Relaxed surfaces of SnHfO4 (Cmmm)

Miller indices refer to the conventional cell with roughly a = 6.8 Å, b = 6.8 Å, c = 3.2 Å. A slab's termination, or an adsorbate's site, needn't be the most stable one. Unless it was free, the lattice is the bulk crystal's, which may come from another functional.

A (100) slab (5 Hf, 20 O and 5 Sn atoms), relaxed in r2SCAN:
30
Lattice="3.2014 0 0 0 6.831 0 0 0 31.2118" pbc="T T F"
O 0 0 7.509
Hf 1.601 0 8.639
O 1.601 2.154 8.648
O 1.601 4.677 8.648
Sn 0 3.415 8.928
O 0 0 10.138
O 0 3.415 10.91
Sn 0 0 12.16
O 1.601 1.342 12.226
O 1.601 5.489 12.226
Hf 1.601 3.415 12.277
O 0 3.415 13.556
O 0 0 14.266
Hf 1.601 0 15.606
O 1.601 2.099 15.606
Sn 0 3.415 15.606
O 1.601 4.732 15.606
O 0 0 16.945
O 0 3.415 17.655
Hf 1.601 3.415 18.934
O 1.601 1.342 18.986
O 1.601 5.489 18.986
Sn 0 0 19.052
O 0 3.415 20.302
O 0 0 21.074
Sn 0 3.415 22.283
Hf 1.601 0 22.573
O 1.601 2.154 22.564
O 1.601 4.677 22.564
O 0 0 23.703

A (110) slab (3 Hf, 12 O and 3 Sn atoms), relaxed in r2SCAN with the first 8 atoms held:
18
Lattice="3.2014 0 0 0 4.8119 0 0 0 28.9036" pbc="T T F"
O 1.601 3.836 11.78
O 0 1.416 12.312
Hf 1.601 2.351 13.254
O 0 3.286 14.195
O 1.601 0.866 14.727
Sn 0 4.739 15.659
O 1.601 3.799 16.592
O 0 1.38 17.124
O 0 1.723 7.476
Hf 1.601 2.296 8.472
O 0 3.493 9.312
O 1.601 0.978 9.959
Sn 0 4.77 10.852
Hf 1.601 2.308 18.065
O 0 3.274 18.986
O 1.601 0.929 19.61
Sn 0 4.632 20.499
O 1.601 4.027 21.534

A (010) slab (5 Hf, 20 O and 5 Sn atoms), relaxed in r2SCAN:
30
Lattice="3.2014 0 0 0 6.7791 0 0 0 31.3092" pbc="T T F"
O 1.601 0 7.45
Sn 0 0 8.612
O 0 2.122 8.725
O 0 4.657 8.725
Hf 1.601 3.39 8.982
O 1.601 0 10.119
O 1.601 3.39 10.943
Hf 1.601 0 12.151
O 0 1.347 12.225
O 0 5.432 12.225
Sn 0 3.39 12.306
O 1.601 3.39 13.573
O 1.601 0 14.315
Sn 0 0 15.655
O 0 2.074 15.655
Hf 1.601 3.39 15.655
O 0 4.705 15.655
O 1.601 0 16.995
O 1.601 3.39 17.736
Sn 0 3.39 19.003
O 0 1.347 19.085
O 0 5.432 19.085
Hf 1.601 0 19.158
O 1.601 3.39 20.366
O 1.601 0 21.19
Hf 1.601 3.39 22.328
O 0 2.122 22.584
O 0 4.657 22.584
Sn 0 0 22.697
O 1.601 0 23.859
